Relaxed structures: P4mm PbTiO3(100) on C2/m AlNbO4(001)

3 cells of PbTiO3(100) on 2 of AlNbO4(001), with [010] along [010]; the film is strained by −2.4% and −3.6% in the plane and +2.8% along its normal. The learned potential PET-MAD placed the film on the substrate, for up to three pairs of terminations. DFT then relaxed up to 6 Å on each side of the interface, with the rest of the substrate held and the rest of the film rigid, and the same atoms of each slab alone.

The interface (12 Al, 12 Nb, 93 O, 15 Pb and 15 Ti atoms), relaxed in r2SCAN+rVV10:
147
Lattice="3.7549 0 0 0 12.1071 0 0 0 50.4" pbc="T T F"
O 1.876 2.042 6.831
O 3.754 8.096 6.831
O 0 4.274 6.964
O 1.877 10.327 6.964
O 1.878 5.829 7.087
O 0 11.882 7.087
Al 1.878 3.841 7.212
Al 0.001 9.894 7.212
Nb 1.877 0.303 7.478
Nb 3.754 6.357 7.478
O 1.876 3.739 9.002
O 3.754 9.792 9.002
O 1.876 0.436 9.267
O 3.754 6.489 9.267
Nb 1.875 3.883 10.784
Nb 3.752 9.937 10.784
O 3.753 4.408 10.983
O 1.876 10.462 10.983
Al 1.877 0.291 11.117
Al 0 6.345 11.117
O 1.878 6.001 11.341
O 0.001 12.054 11.341
O 1.876 2.115 11.372
O 3.754 8.168 11.372
O 1.877 0.173 13.098
O 1.877 4.049 13.067
O 0 6.227 13.098
O 0 10.102 13.067
Al 1.877 5.876 13.309
Al 0 11.929 13.309
O 0 1.758 13.477
O 1.877 7.811 13.477
Nb 1.877 2.283 13.683
Nb 0 8.337 13.683
O 1.877 5.721 15.135
O 0 11.775 15.135
O 1.877 2.424 15.471
O 0 8.478 15.471
Nb 1.877 5.863 16.922
Nb 0 11.916 16.922
O 1.877 0.335 17.129
O 0 6.388 17.129
Al 1.877 2.27 17.297
Al 0 8.323 17.297
O 0 1.919 17.508
O 1.877 4.097 17.539
O 1.877 7.973 17.508
O 0 10.15 17.539
O 0 12.088 19.227
O 1.878 2.155 19.255
O 1.878 6.035 19.256
O 0.001 8.203 19.27
Al 0 1.817 19.451
Al 1.878 7.856 19.482
O 0.001 3.757 19.602
O 1.877 9.787 19.63
Nb 0 10.318 19.834
Nb 1.878 4.26 19.857
O 0 1.709 21.272
O 1.878 7.726 21.346
O 1.879 4.324 21.645
O 0 10.421 21.618
Nb 0.001 1.83 23.054
Nb 1.878 7.896 23.122
O 0.001 8.394 23.338
O 3.754 3.848 23.442
Al 1.877 4.216 23.505
Al 0.001 10.4 23.455
O 0.001 0.079 23.565
O 1.878 10.011 23.634
O 1.878 2.185 23.653
O 1.878 6.085 23.727
O 0.001 10.167 25.401
O 1.878 4.176 25.486
O 1.878 8.078 25.525
O 0.001 2.022 25.579
Ti 1.878 1.69 25.733
Ti 1.878 6.016 25.731
Ti 1.878 9.902 25.719
O 0.001 6.151 25.906
O 1.878 12.055 25.874
Pb 0.001 3.827 27.333
O 1.878 2.118 27.59
O 1.878 10.027 27.616
O 1.878 6.126 27.719
Pb 0.001 7.77 27.713
Pb 0 11.867 27.674
O 1.879 0.065 29.571
Ti 1.878 1.878 29.627
O 0.001 2.116 29.623
O 1.879 4.05 29.65
O 0.001 10.217 29.631
Ti 1.878 5.819 29.659
O 0.001 6.185 29.678
O 1.879 8.127 29.676
Ti 1.878 9.898 29.665
O 1.879 2.104 31.633
Pb 0 3.705 31.635
O 1.879 6.14 31.633
Pb 0 7.741 31.635
O 1.879 10.175 31.633
Pb 0 11.777 31.635
O 1.88 0.063 33.637
Ti 1.879 1.825 33.636
O 0.002 2.165 33.634
O 1.88 4.099 33.637
Ti 1.879 5.861 33.636
O 0.002 6.201 33.634
O 1.88 8.135 33.637
Ti 1.879 9.896 33.636
O 0.002 10.236 33.634
O 1.879 2.104 35.639
Pb 0 3.705 35.641
O 1.879 6.14 35.639
Pb 0 7.741 35.641
O 1.879 10.175 35.639
Pb 0 11.777 35.641
O 1.88 0.063 37.643
Ti 1.879 1.825 37.642
O 0.002 2.165 37.64
O 1.88 4.099 37.643
Ti 1.879 5.861 37.642
O 0.002 6.201 37.64
O 1.88 8.135 37.643
Ti 1.879 9.896 37.642
O 0.002 10.236 37.64
O 1.876 2.103 39.624
Pb 0.003 3.711 39.609
O 1.876 6.139 39.624
Pb 0.003 7.747 39.609
O 1.876 10.175 39.624
Pb 0.003 11.782 39.609
O 0 2.19 41.637
O 0 6.226 41.637
O 0 10.262 41.637
O 1.876 0.043 41.669
Ti 1.879 1.821 41.67
O 1.876 4.079 41.669
Ti 1.879 5.857 41.67
O 1.876 8.115 41.669
Ti 1.879 9.893 41.67
O 1.878 2.121 43.559
Pb 0.004 3.556 43.575
O 1.878 6.156 43.559
Pb 0.004 7.592 43.575
O 1.878 10.192 43.559
Pb 0.004 11.627 43.575

The strained slab of P4mm PbTiO3(100) alone (45 O, 15 Pb and 15 Ti atoms), relaxed in r2SCAN+rVV10:
75
Lattice="3.7549 0 0 0 12.1071 0 0 0 32" pbc="T T F"
O 0.002 2.104 6.977
O 0.002 6.14 6.977
O 0.002 10.176 6.977
O 1.88 0.059 7.205
Ti 1.88 1.848 7.242
O 1.88 4.095 7.205
Ti 1.88 5.884 7.242
O 1.88 8.13 7.205
Ti 1.88 9.919 7.242
Pb 0.003 3.819 8.965
Pb 0.003 7.855 8.965
Pb 0.003 11.891 8.965
O 1.88 2.049 9.088
O 1.88 6.085 9.088
O 1.88 10.121 9.088
O 1.88 0.053 11.094
Ti 1.88 1.83 11.123
O 0.002 2.141 11.091
O 1.88 4.089 11.094
Ti 1.88 5.866 11.123
O 0.002 6.176 11.091
O 1.88 8.124 11.094
Ti 1.88 9.901 11.123
O 0.002 10.212 11.091
O 1.88 2.109 13.084
Pb 0.001 3.71 13.085
O 1.88 6.145 13.084
Pb 0.001 7.746 13.085
O 1.88 10.18 13.084
Pb 0.001 11.782 13.085
O 1.881 0.068 15.088
Ti 1.88 1.83 15.087
O 0.003 2.17 15.085
O 1.881 4.104 15.088
Ti 1.88 5.866 15.087
O 0.003 6.206 15.085
O 1.881 8.14 15.088
Ti 1.88 9.901 15.087
O 0.003 10.241 15.085
O 1.88 2.109 17.09
Pb 0.001 3.71 17.091
O 1.88 6.145 17.09
Pb 0.001 7.746 17.091
O 1.88 10.18 17.09
Pb 0.001 11.782 17.091
O 1.881 0.068 19.094
Ti 1.88 1.83 19.093
O 0.003 2.17 19.091
O 1.881 4.104 19.094
Ti 1.88 5.866 19.093
O 0.003 6.206 19.091
O 1.881 8.14 19.094
Ti 1.88 9.901 19.093
O 0.003 10.241 19.091
O 1.877 2.108 21.075
Pb 0.004 3.716 21.059
O 1.877 6.144 21.075
Pb 0.004 7.752 21.059
O 1.877 10.18 21.075
Pb 0.004 11.787 21.059
O 1.877 0.048 23.119
Ti 1.88 1.826 23.121
O 0.001 2.195 23.088
O 1.877 4.084 23.119
Ti 1.88 5.862 23.121
O 0.001 6.231 23.088
O 1.877 8.12 23.119
Ti 1.88 9.898 23.121
O 0.001 10.267 23.088
O 1.879 2.126 25.009
Pb 0.005 3.561 25.026
O 1.879 6.162 25.009
Pb 0.005 7.597 25.026
O 1.879 10.197 25.009
Pb 0.005 11.632 25.026

The interface (12 Al, 12 Nb, 93 O, 15 Pb and 15 Ti atoms), relaxed in r2SCAN+rVV10:
147
Lattice="3.7549 0 0 0 12.1071 0 0 0 50.4" pbc="T T F"
O 1.876 2.042 6.574
O 3.754 8.096 6.574
O 0 4.274 6.708
O 1.877 10.327 6.708
O 1.878 5.829 6.831
O 0 11.882 6.831
Al 1.878 3.841 6.955
Al 0.001 9.894 6.955
Nb 1.877 0.303 7.221
Nb 3.754 6.357 7.221
O 1.876 3.739 8.745
O 3.754 9.792 8.745
O 1.876 0.436 9.01
O 3.754 6.489 9.01
Nb 1.875 3.883 10.527
Nb 3.752 9.937 10.527
O 3.753 4.408 10.726
O 1.876 10.462 10.726
Al 1.877 0.291 10.861
Al 0 6.345 10.861
O 1.876 2.115 11.115
O 1.878 6.001 11.084
O 3.754 8.168 11.115
O 0.001 12.054 11.084
O 1.877 0.173 12.841
O 1.877 4.049 12.81
O 0 6.227 12.841
O 0 10.102 12.81
Al 1.877 5.876 13.052
Al 0 11.929 13.052
O 0 1.758 13.22
O 1.877 7.811 13.22
Nb 1.877 2.283 13.426
Nb 0 8.337 13.426
O 1.877 5.721 14.878
O 0 11.775 14.878
O 1.877 2.424 15.214
O 0 8.478 15.214
Nb 1.877 5.863 16.666
Nb 0 11.916 16.666
O 1.877 0.335 16.872
O 0 6.388 16.872
Al 1.877 2.27 17.04
Al 0 8.323 17.04
O 0 1.919 17.251
O 1.877 4.097 17.282
O 1.877 7.973 17.251
O 0 10.15 17.282
O 1.877 6.037 18.933
O 1.877 2.142 19.023
O 0.001 8.211 19.002
O 3.754 12.083 19.044
Al 1.878 7.878 19.179
Al 3.754 1.789 19.271
O 0 3.726 19.351
O 1.877 9.802 19.397
Nb 1.878 4.261 19.508
Nb 0 10.314 19.676
O 1.878 7.694 20.996
O 0 1.706 21.156
O 1.878 4.425 21.285
O 0.001 10.364 21.463
Nb 1.879 7.876 22.761
Nb 0.001 1.816 22.947
Al 1.878 4.361 23.036
O 0.002 8.288 23.23
O 1.878 2.353 23.302
O 0.002 3.934 23.297
O 1.88 6.135 23.425
O 1.879 9.888 23.411
Al 0.002 10.241 23.439
O 0.001 0.029 23.516
O 0.004 10.187 25.489
Pb 1.882 11.742 25.617
O 0.006 2.053 25.752
Pb 1.895 3.556 25.892
O 0.005 6.009 25.92
Pb 1.885 7.443 25.861
Ti 0.005 9.869 27.508
O 1.883 10.167 27.548
O 0.005 8.091 27.62
O 0.006 12.043 27.633
Ti 0.008 1.717 27.674
O 1.884 2.07 27.707
O 0.004 3.95 27.758
Ti 0.007 5.745 27.76
O 1.883 6.127 27.812
O 0.006 1.976 29.706
O 0.006 6.092 29.749
Pb 1.885 7.725 29.73
O 0.006 10.074 29.653
Pb 1.884 11.661 29.68
Pb 1.885 3.612 29.752
Ti 0.006 1.739 31.69
O 1.884 2.079 31.688
O 0.007 4.014 31.691
Ti 0.006 5.775 31.69
O 1.884 6.115 31.688
O 0.007 8.049 31.691
Ti 0.006 9.811 31.69
O 1.884 10.151 31.688
O 0.007 12.085 31.691
O 0.007 2.018 33.693
Pb 1.882 3.62 33.695
O 0.007 6.054 33.693
Pb 1.882 7.656 33.695
O 0.007 10.09 33.693
Pb 1.882 11.691 33.695
Ti 0.006 1.739 35.696
O 1.884 2.079 35.694
O 0.007 4.014 35.697
Ti 0.006 5.775 35.696
O 1.884 6.115 35.694
O 0.007 8.049 35.697
Ti 0.006 9.811 35.696
O 1.884 10.151 35.694
O 0.007 12.085 35.697
O 0.007 2.018 37.699
Pb 1.882 3.62 37.7
O 0.007 6.054 37.699
Pb 1.882 7.656 37.7
O 0.007 10.09 37.699
Pb 1.882 11.691 37.7
Ti 0.004 1.742 39.659
O 1.885 2.054 39.683
O 0.007 4.001 39.682
Ti 0.004 5.777 39.659
O 1.885 6.09 39.683
O 0.007 8.037 39.682
Ti 0.004 9.813 39.659
O 1.885 10.126 39.683
O 0.007 12.072 39.682
O 0.006 1.966 41.686
O 0.006 6.002 41.686
O 0.006 10.038 41.686
Pb 1.881 3.713 41.802
Pb 1.881 7.749 41.802
Pb 1.881 11.784 41.802
Ti 0.004 1.75 43.535
Ti 0.004 5.786 43.535
Ti 0.004 9.822 43.535
O 0.008 3.997 43.579
O 0.008 8.033 43.579
O 0.008 12.068 43.579
O 1.885 2.001 43.806
O 1.885 6.037 43.806
O 1.885 10.072 43.806

The strained slab of P4mm PbTiO3(100) alone (45 O, 15 Pb and 15 Ti atoms), relaxed in r2SCAN+rVV10:
75
Lattice="3.7549 0 0 0 12.1071 0 0 0 32" pbc="T T F"
O 0.012 2.026 6.988
Pb 1.891 3.472 6.973
O 0.011 6.06 6.988
Pb 1.889 7.507 6.974
O 0.012 10.098 6.988
Pb 1.889 11.545 6.975
Ti 0.012 1.74 8.878
O 1.889 2.104 8.911
O 0.011 3.99 8.875
Ti 0.012 5.776 8.877
O 1.889 6.14 8.911
O 0.012 8.025 8.874
Ti 0.012 9.812 8.876
O 1.889 10.176 8.912
O 0.012 12.061 8.875
O 0.012 2.016 10.926
Pb 1.89 3.634 10.942
O 0.012 6.052 10.926
Pb 1.889 7.669 10.942
O 0.012 10.088 10.926
Pb 1.889 11.704 10.942
Ti 0.011 1.744 12.909
O 1.89 2.084 12.907
O 0.012 4.019 12.91
Ti 0.011 5.78 12.909
O 1.89 6.12 12.907
O 0.012 8.054 12.91
Ti 0.011 9.816 12.909
O 1.89 10.156 12.907
O 0.012 12.09 12.91
O 0.012 2.023 14.912
Pb 1.888 3.625 14.913
O 0.012 6.059 14.912
Pb 1.888 7.66 14.913
O 0.012 10.095 14.912
Pb 1.888 11.696 14.913
Ti 0.011 1.744 16.915
O 1.89 2.084 16.913
O 0.012 4.019 16.916
Ti 0.011 5.78 16.915
O 1.89 6.12 16.913
O 0.012 8.054 16.916
Ti 0.011 9.816 16.915
O 1.89 10.156 16.913
O 0.012 12.09 16.916
O 0.012 2.023 18.917
Pb 1.888 3.625 18.919
O 0.012 6.059 18.917
Pb 1.888 7.66 18.919
O 0.012 10.095 18.917
Pb 1.888 11.696 18.919
Ti 0.009 1.746 20.877
O 1.891 2.059 20.902
O 0.012 4.006 20.901
Ti 0.009 5.782 20.877
O 1.891 6.095 20.902
O 0.012 8.042 20.901
Ti 0.009 9.818 20.877
O 1.891 10.131 20.902
O 0.012 12.077 20.901
O 0.012 1.971 22.905
O 0.012 6.007 22.905
O 0.012 10.043 22.905
Pb 1.886 3.718 23.02
Pb 1.886 7.754 23.02
Pb 1.886 11.789 23.02
Ti 0.009 1.755 24.753
O 0.013 4.002 24.798
Ti 0.009 5.791 24.753
O 0.013 8.038 24.798
Ti 0.009 9.827 24.753
O 0.013 12.073 24.798
O 1.89 2.006 25.025
O 1.89 6.042 25.025
O 1.89 10.077 25.025
